Relaxed structures: Zn0.1875Cd0.8125S/GaAs on GaAs(110)

Each layer is strained to the substrate's lattice, and an alloy is one quasirandom cell.

Bulk Zn0.1875Cd0.8125S, strained in its (110) plane (Zn0.1875Cd0.8125S), relaxed in r2SCAN+rVV10:
{"group": "Pm", "cell": {"a": 8.338, "b": 7.992, "c": 11.302, "beta": 90.0}, "sites": [["Cd", "1a", 0.375, 0, 0.4957], ["Cd", "1a", 0.375, 0, 0.9986], ["Cd", "1a", 0.8751, 0, 0.9974], ["Cd", "1b", 0.3749, 0.5, 0.9963], ["Cd", "1b", 0.375, 0.5, 0.4947], ["Cd", "2c", 0.1163, 0.2544, 0.744], ["Cd", "2c", 0.117, 0.252, 0.2507], ["Cd", "2c", 0.6331, 0.252, 0.2506], ["Cd", "2c", 0.6338, 0.2543, 0.744], ["S", "1a", 0.1092, 0, 0.3847], ["S", "1a", 0.1249, 0, 0.8743], ["S", "1a", 0.6252, 0, 0.8744], ["S", "1a", 0.6408, 0, 0.3847], ["S", "1b", 0.1093, 0.5, 0.8843], ["S", "1b", 0.1095, 0.5, 0.3874], ["S", "1b", 0.6405, 0.5, 0.3874], ["S", "1b", 0.6406, 0.5, 0.8843], ["S", "2c", 0.375, 0.2507, 0.134], ["S", "2c", 0.375, 0.2514, 0.6297], ["S", "2c", 0.875, 0.2499, 0.6091], ["S", "2c", 0.875, 0.2643, 0.1179], ["Zn", "1a", 0.8749, 0, 0.4984], ["Zn", "1b", 0.8749, 0.5, 0.4994], ["Zn", "1b", 0.8749, 0.5, 0.9979]]}

A superlattice of the two layers (32 As, 26 Cd, 32 Ga, 32 S and 6 Zn atoms), relaxed in r2SCAN:
128
Lattice="7.9917 0 0 0 11.302 0 0 0 32.6587" pbc="T T T"
S 1.998 4.28 0.929
S 5.993 4.28 0.929
Zn 0 5.6 0.942
Zn 3.996 5.609 0.963
S 1.884 9.83 0.95
S 6.108 9.83 0.95
Zn 0 11.257 0.969
Cd 3.996 11.264 0.957
S 0 1.144 2.984
Cd 1.968 2.732 2.963
Cd 6.024 2.732 2.963
S 0 6.751 2.973
S 3.996 6.783 2.986
Cd 1.981 8.303 2.982
Cd 6.011 8.303 2.982
S 3.996 1.253 3.115
S 1.985 4.011 5.137
S 6.007 4.011 5.137
S 1.992 9.618 5.14
S 6 9.618 5.14
Cd 0 5.541 5.188
Cd 3.996 5.522 5.191
Cd 0 11.178 5.187
Cd 3.996 11.15 5.198
S 3.996 1.25 7.283
Cd 1.966 2.73 7.303
Cd 6.026 2.73 7.303
Cd 1.982 8.31 7.3
Cd 6.009 8.31 7.3
S 0 1.147 7.386
S 0 6.763 7.393
S 3.996 6.793 7.389
S 2 4.25 9.323
S 5.992 4.25 9.323
Zn 0 5.493 9.346
Zn 3.996 5.505 9.336
S 1.885 9.805 9.324
S 6.107 9.805 9.324
Zn 0 11.162 9.334
Cd 3.996 11.176 9.38
S 0 1.153 11.278
Cd 1.968 2.733 11.339
Cd 6.024 2.733 11.339
S 0 6.741 11.314
S 3.996 6.781 11.29
Cd 1.98 8.294 11.335
Cd 6.012 8.294 11.335
S 3.996 1.253 11.475
S 1.99 4.003 13.511
S 6.001 4.003 13.511
Cd 0 5.527 13.54
Cd 3.996 5.516 13.5
S 1.995 9.625 13.475
S 5.997 9.625 13.475
Cd 0 11.163 13.473
Cd 3.996 11.147 13.568
S 0 1.193 15.67
S 3.996 1.208 15.721
Cd 1.993 2.785 15.723
Cd 5.999 2.785 15.723
S 0 6.875 15.706
S 3.996 6.862 15.683
Cd 2.001 8.451 15.719
Cd 5.99 8.451 15.719
Ga 0 0.088 17.745
As 1.998 4.375 17.748
As 5.994 4.375 17.748
Ga 3.996 5.74 17.744
Ga 3.996 0.09 17.77
Ga 0 5.739 17.756
As 1.999 10.027 17.754
As 5.992 10.027 17.754
As 0 1.583 19.69
As 3.996 1.587 19.702
Ga 1.997 2.995 19.741
Ga 5.994 2.995 19.741
As 0 7.233 19.696
As 3.996 7.232 19.691
Ga 1.997 8.642 19.742
Ga 5.994 8.642 19.742
Ga 0 0.159 21.697
Ga 3.996 0.159 21.698
As 1.997 4.4 21.734
As 5.994 4.4 21.734
Ga 0 5.81 21.697
Ga 3.996 5.811 21.698
As 1.998 10.049 21.736
As 5.994 10.049 21.736
As 0 1.572 23.703
As 3.996 1.575 23.695
Ga 1.997 2.986 23.725
Ga 5.994 2.986 23.725
As 0 7.222 23.699
As 3.996 7.221 23.705
Ga 1.998 8.633 23.728
Ga 5.994 8.633 23.728
Ga 0 0.158 25.705
Ga 3.996 0.158 25.686
As 1.997 4.397 25.721
As 5.994 4.397 25.721
Ga 0 5.811 25.699
Ga 3.996 5.81 25.709
As 1.999 10.05 25.719
As 5.993 10.05 25.719
As 0 1.565 27.711
As 3.996 1.561 27.682
Ga 2 2.977 27.713
Ga 5.992 2.977 27.713
As 0 7.238 27.686
As 3.996 7.226 27.709
Ga 2 8.644 27.72
Ga 5.991 8.644 27.72
Ga 0 0.174 29.729
Ga 3.996 0.172 29.692
As 1.992 4.414 29.692
As 5.999 4.414 29.692
Ga 0 5.825 29.673
Ga 3.996 5.829 29.72
As 1.997 10.051 29.729
As 5.995 10.051 29.729
As 3.996 1.612 31.648
Ga 1.975 2.952 31.64
Ga 6.017 2.952 31.64
As 0 7.13 31.718
Ga 1.979 8.537 31.652
Ga 6.013 8.537 31.652
As 0 1.527 31.765
As 3.996 7.169 31.76
